Relaxed point defects in CsAgHg2Te2Se2Ba2F2 (Cm)

Each is one defect in a periodic cell, named by the atoms that it adds and removes. Nearby atoms may have rearranged, and its site needn't be the most stable one. Unless it was free, the lattice is the bulk crystal's, which may come from another functional.

One F vacancy (Ag8Ba16Cs8F15Hg16Se16Te16, charge +1), loosely relaxed in r2SCAN+rVV10:
95
Lattice="12.5806 0 0.0249 6.1383 0 -12.7092 3.2211 17.1958 6.367" pbc="T T T"
Cs 17.006 0.003 -11.173
Te 7.572 2.407 -10.979
Te 13.836 2.392 -10.981
Hg 16.118 3.698 -10.106
Hg 9.855 3.765 -10.141
F 12.397 8.6 -9.477
F 9.244 8.623 -9.381
F 15.553 8.578 -9.362
F 18.693 8.59 -9.371
Te 10.994 2.346 -7.996
Te 17.272 2.304 -7.955
Se 7.69 5.811 -7.775
Ba 10.812 7.163 -7.821
Ba 17.128 7.155 -7.775
Ba 7.65 10.036 -7.796
Ba 13.966 10.035 -7.815
Se 17.11 11.386 -7.766
Se 13.976 5.793 -7.743
Se 10.827 11.403 -7.74
Hg 8.755 3.61 -6.97
Hg 15.033 3.58 -6.954
Hg 11.9 13.616 -6.952
Hg 18.168 13.585 -6.943
Ag 5.927 4.093 -6.227
Ag 12.183 4.107 -6.188
F 6.129 8.544 -6.174
F 12.422 8.545 -6.229
F 9.275 8.653 -6.201
F 15.569 8.655 -6.188
Ag 9.055 13.12 -6.214
Ag 15.333 13.074 -6.2
Cs 13.929 17.192 -4.837
Se 4.601 5.839 -4.697
Se 10.895 5.884 -4.673
Se 7.756 11.35 -4.696
Se 14.054 11.323 -4.658
Te 13.883 2.339 -4.635
Te 7.62 2.362 -4.634
Ba 7.75 7.13 -4.617
Ba 14.024 7.13 -4.636
Ba 10.916 10.065 -4.641
Ba 17.184 10.064 -4.593
Te 10.765 14.845 -4.633
Te 17.036 14.828 -4.619
Hg 3.544 3.698 -3.777
Hg 9.879 3.725 -3.777
Hg 12.993 13.458 -3.741
Hg 19.293 13.494 -3.741
F 9.346 8.618 -3.046
F 12.476 8.59 -3.023
F 15.609 8.582 -3.03
F 6.187 8.586 -2.949
Cs 1.539 0.013 -1.552
Te 4.761 2.331 -1.632
Te 10.995 2.356 -1.578
Ba 7.847 10.15 -1.56
Te 7.914 14.838 -1.603
Te 14.221 14.855 -1.609
Cs 7.848 0.015 -1.525
Ba 4.516 7.058 -1.544
Cs 11.007 17.193 -1.532
Cs 17.292 17.166 -1.517
Se 14.02 5.789 -1.422
Se 7.693 5.928 -1.356
Ba 10.881 7.167 -1.446
Ba 14.052 10.019 -1.437
Se 10.943 11.398 -1.413
Se 17.256 11.27 -1.324
Hg 2.528 3.604 -0.618
Hg 8.767 3.695 -0.62
Hg 5.687 13.524 -0.601
Hg 11.982 13.606 -0.572
Ag 5.954 4.095 0.163
Ag 12.278 4.095 0.166
F 12.5 8.536 0.164
F 3.155 8.648 0.157
F 9.258 8.649 0.164
Ag 9.132 13.064 0.188
Ag 15.417 13.071 0.16
Cs 7.7 17.187 1.518
Cs 14 17.176 1.52
Se 4.723 5.944 1.636
Se 7.796 11.236 1.626
Se 11.008 5.864 1.705
Ba 14.132 7.136 1.744
Ba 10.958 10.042 1.734
Se 14.077 11.346 1.698
Te 10.81 14.833 1.727
Ba 7.903 7.021 1.837
Ba 4.589 10.198 1.839
Te 17.132 14.768 1.753
Hg 6.846 13.424 2.584
Hg 13.043 13.479 2.659
Te 7.999 14.854 4.717
Te 14.265 14.893 4.76

One F vacancy (Ag8Ba16Cs8F15Hg16Se16Te16, charge -1), relaxed in r2SCAN+rVV10:
95
Lattice="12.5806 0 0.0249 6.1383 0 -12.7092 3.2211 17.1958 6.367" pbc="T T T"
Cs 10.706 0.011 -11.213
Cs 17.001 0.006 -11.169
Te 7.596 2.392 -10.966
Te 13.693 2.264 -10.911
Hg 15.932 3.651 -10.481
Hg 9.856 3.784 -10.142
F 9.225 8.622 -9.361
F 12.369 8.639 -9.404
F 18.679 8.584 -9.364
F 15.598 8.643 -9.311
Te 17.306 2.375 -8.118
Te 11.008 2.335 -8.013
Cs 7.778 0.056 -7.857
Se 7.68 5.849 -7.76
Ba 10.788 7.135 -7.779
Ba 17.111 7.118 -7.761
Ba 7.644 9.989 -7.761
Ba 13.962 10.041 -7.781
Se 17.135 11.406 -7.753
Se 13.935 5.817 -7.718
Se 10.819 11.411 -7.742
Hg 15.037 3.553 -7.138
Hg 8.782 3.628 -6.941
Hg 11.962 13.585 -6.941
Hg 18.208 13.61 -6.927
Ag 5.898 4.037 -6.243
Ag 12.165 4.074 -6.17
F 9.263 8.635 -6.156
F 12.405 8.558 -6.203
F 15.543 8.656 -6.176
Ag 15.379 13.047 -6.155
Ag 9.045 13.083 -6.206
F 18.684 8.538 -6.144
Cs 10.802 0.009 -4.852
Cs 4.635 0.12 -4.888
Te 13.964 2.299 -4.783
Se 4.564 5.821 -4.725
Se 7.763 11.332 -4.655
Te 10.767 14.864 -4.669
Te 7.732 2.448 -4.615
Se 10.832 5.8 -4.629
Ba 7.695 7.077 -4.555
Ba 13.973 7.099 -4.617
Ba 10.898 10.063 -4.623
Ba 17.145 10.098 -4.618
Se 14.023 11.344 -4.637
Te 17.059 14.801 -4.586
Hg 3.546 3.656 -3.799
Hg 6.759 13.484 -3.729
Hg 12.956 13.47 -3.708
Hg 10.262 3.552 -3.48
F 9.377 8.613 -3.079
F 15.538 8.631 -3.06
F 6.051 8.671 -3.096
F 12.438 8.59 -2.996
Te 11.495 1.972 -1.63
Te 4.787 2.498 -1.566
Ba 4.404 7.047 -1.579
Te 7.941 14.866 -1.579
Te 14.215 14.865 -1.598
Cs 7.964 0.163 -1.52
Ba 7.793 9.949 -1.52
Cs 17.327 17.147 -1.51
Se 13.923 5.785 -1.423
Ba 10.82 7.139 -1.396
Ba 14.006 10.014 -1.423
Se 10.906 11.407 -1.42
Hg 8.397 3.753 -1.257
Se 17.242 11.264 -1.311
Se 7.459 6.533 -1.136
Hg 2.356 3.547 -0.662
Hg 5.739 13.485 -0.606
Hg 11.955 13.616 -0.58
Ag 12.034 3.936 0.181
F 12.486 8.552 0.192
F 3.096 8.66 0.167
Ag 9.109 13.005 0.151
Ag 15.434 13.076 0.151
Ag 6.08 4.207 0.324
F 9.395 8.729 0.269
Se 7.784 11.217 1.647
Se 11.002 5.834 1.716
Se 4.676 6.005 1.699
Se 14.11 11.359 1.708
Te 4.593 14.782 1.695
Te 10.817 14.783 1.743
Ba 14.094 7.093 1.758
Ba 4.572 10.148 1.846
Ba 10.992 10.106 1.771
Ba 7.914 7.086 1.925
Hg 6.845 13.423 2.582
Hg 13.105 13.507 2.673
Te 8.1 14.78 4.704
Cs 5.072 17.098 4.708
Te 14.308 14.901 4.779
